Relaxed structures: RbSrSb

Films of RbSrSb with (100) faces were cut to different thicknesses. Each has the bulk's composition, and bare surfaces. Indices refer to the conventional cell of the ordered crystal (P4/nmm). The in-plane lattice was held at the bulk's, and all atoms relaxed.

The (100) surface of RbSrSb (P4/nmm), 5.6 Å film, relaxed in HSE06 (VASP):
6
Lattice="5.6748 0 0 0 8.6053 0 0 0 15.7986" pbc="T T F"
Rb 0 5.279 6.393
Sr 2.837 0.621 6.546
Sb 0 1.923 7.303
Sb 2.837 6.682 8.495
Sr 0 7.984 9.253
Rb 2.837 3.326 9.406

The (100) surface of RbSrSb (P4/nmm), 5.6 Å film, relaxed in PBEsol (GPAW):
6
Lattice="5.5903 0 0 0 8.4977 0 0 0 15.7986" pbc="T T F"
Rb 0 5.222 6.386
Sr 2.795 0.625 6.539
Sb 0 1.915 7.355
Sb 2.795 6.583 8.444
Sr 0 7.873 9.26
Rb 2.795 3.276 9.413

The (100) surface of RbSrSb (P4/nmm), 5.6 Å film, relaxed in r2SCAN (VASP):
6
Lattice="5.6747 0 0 0 8.6062 0 0 0 15.7986" pbc="T T F"
Rb 0 5.286 6.371
Sr 2.837 0.633 6.54
Sb 0 1.929 7.32
Sb 2.837 6.678 8.479
Sr 0 7.973 9.258
Rb 2.837 3.32 9.427

The (100) surface of RbSrSb (P4/nmm), 8.4 Å film, relaxed in HSE06 (VASP):
9
Lattice="5.6748 0 0 0 8.6053 0 0 0 18.5973" pbc="T T F"
Sr 2.837 0.286 6.409
Sb 0 1.705 6.567
Rb 0 5.241 6.885
Rb 2.837 3.094 9.299
Sb 2.837 6.842 9.299
Sr 0 8.576 9.299
Rb 0 5.241 11.712
Sb 0 1.705 12.03
Sr 2.837 0.286 12.188

The (100) surface of RbSrSb (P4/nmm), 8.4 Å film, relaxed in PBEsol (GPAW):
9
Lattice="5.5903 0 0 0 8.4977 0 0 0 18.5973" pbc="T T F"
Sr 2.795 0.261 6.426
Sb 0 1.706 6.605
Rb 0 5.191 6.934
Rb 2.795 3.034 9.299
Sb 2.795 6.742 9.299
Sr 0 8.472 9.299
Rb 0 5.191 11.663
Sb 0 1.706 11.992
Sr 2.795 0.261 12.171

The (100) surface of RbSrSb (P4/nmm), 8.4 Å film, relaxed in r2SCAN (VASP):
9
Lattice="5.6747 0 0 0 8.6062 0 0 0 18.5973" pbc="T T F"
Sr 2.837 0.283 6.399
Sb 0 1.708 6.575
Rb 0 5.25 6.882
Rb 2.837 3.088 9.299
Sb 2.837 6.84 9.299
Sr 0 8.568 9.299
Rb 0 5.25 11.715
Sb 0 1.708 12.022
Sr 2.837 0.283 12.198

The (100) surface of RbSrSb (P4/nmm), 11.2 Å film, relaxed in HSE06 (VASP):
12
Lattice="5.6748 0 0 0 8.6053 0 0 0 21.3959" pbc="T T F"
Sr 2.837 0.769 6.411
Rb 0 5.694 6.728
Sb 0 2.184 6.797
Sb 2.837 7.133 8.922
Sr 0 0.203 9.343
Rb 2.837 3.458 9.316
Rb 0 5.147 12.08
Sr 2.837 8.402 12.053
Sb 0 1.472 12.474
Sb 2.837 6.421 14.598
Rb 2.837 2.912 14.668
Sr 0 7.836 14.984

The (100) surface of RbSrSb (P4/nmm), 11.2 Å film, relaxed in PBEsol (GPAW):
12
Lattice="5.5903 0 0 0 8.4977 0 0 0 21.3959" pbc="T T F"
Sr 2.795 0.704 6.449
Sb 0 2.131 6.85
Rb 0 5.593 6.795
Sb 2.795 6.995 8.959
Sr 0 0.177 9.368
Rb 2.795 3.359 9.367
Rb 0 5.139 12.029
Sr 2.795 8.321 12.028
Sb 0 1.502 12.437
Sb 2.795 6.366 14.546
Rb 2.795 2.904 14.601
Sr 0 7.793 14.947

The (100) surface of RbSrSb (P4/nmm), 11.2 Å film, relaxed in r2SCAN (VASP):
12
Lattice="5.6747 0 0 0 8.6062 0 0 0 21.3959" pbc="T T F"
Sr 2.837 0.762 6.412
Rb 0 5.692 6.725
Sb 0 2.178 6.812
Sb 2.837 7.119 8.933
Sr 0 0.189 9.349
Rb 2.837 3.434 9.358
Rb 0 5.172 12.038
Sr 2.837 8.417 12.047
Sb 0 1.488 12.463
Sb 2.837 6.428 14.583
Rb 2.837 2.914 14.671
Sr 0 7.844 14.984

The (100) surface of RbSrSb (P4/nmm), 14.0 Å film, relaxed in HSE06 (VASP):
15
Lattice="5.6748 0 0 0 8.6053 0 0 0 24.1945" pbc="T T F"
Sr 2.837 0.375 6.383
Sb 0 1.782 6.615
Rb 0 5.285 6.872
Sb 2.837 6.846 9.13
Sr 0 8.567 9.258
Rb 2.837 3.128 9.394
Sb 0 1.638 12.097
Rb 0 5.307 12.097
Sr 2.837 8.482 12.097
Rb 2.837 3.128 14.8
Sr 0 8.567 14.936
Sb 2.837 6.846 15.065
Rb 0 5.285 17.322
Sb 0 1.782 17.579
Sr 2.837 0.375 17.811

The (100) surface of RbSrSb (P4/nmm), 14.0 Å film, relaxed in PBEsol (GPAW):
15
Lattice="5.5903 0 0 0 8.4977 0 0 0 24.1945" pbc="T T F"
Sr 2.795 0.348 6.421
Sb 0 1.779 6.681
Rb 0 5.24 6.926
Sb 2.795 6.746 9.153
Sr 0 8.462 9.292
Rb 2.795 3.075 9.411
Sb 0 1.638 12.097
Rb 0 5.247 12.097
Sr 2.795 8.369 12.097
Rb 2.795 3.075 14.783
Sr 0 8.462 14.903
Sb 2.795 6.746 15.041
Rb 0 5.24 17.268
Sb 0 1.779 17.514
Sr 2.795 0.348 17.773

The (100) surface of RbSrSb (P4/nmm), 14.0 Å film, relaxed in r2SCAN (VASP):
15
Lattice="5.6747 0 0 0 8.6062 0 0 0 24.1945" pbc="T T F"
Sr 2.837 0.371 6.354
Sb 0 1.784 6.609
Rb 0 5.302 6.841
Sb 2.837 6.846 9.119
Sr 0 8.564 9.252
Rb 2.837 3.123 9.38
Sb 0 1.636 12.097
Rb 0 5.311 12.097
Sr 2.837 8.477 12.097
Rb 2.837 3.123 14.814
Sr 0 8.564 14.943
Sb 2.837 6.846 15.076
Rb 0 5.302 17.354
Sb 0 1.784 17.585
Sr 2.837 0.371 17.84
